Relaxed structures from a DFT study of the gas-phase silylation B(CH3)3 + Si2H6 → CH3B(CH3)SiH3 + SiH3CH3

They can include metastable forms and fragments. Learned potentials proposed many of the starting structures.

A free molecule (1 B, 2 C, 9 H and 1 Si atoms, singlet), relaxed in ωB97X-D3(BJ):
13
pbc="F F F"
C -1.499 -0.741 0.172
H -1.83 -1.189 -0.778
H -2.329 -0.182 0.632
H -1.286 -1.598 0.846
B -0.147 0.05 0.092
C 0.096 1.301 1.007
H -0.294 2.155 0.416
H -0.485 1.289 1.944
H 1.149 1.537 1.224
Si 1.338 -0.54 -1.157
H 1.99 0.63 -1.816
H 2.394 -1.229 -0.355
H 0.902 -1.483 -2.227
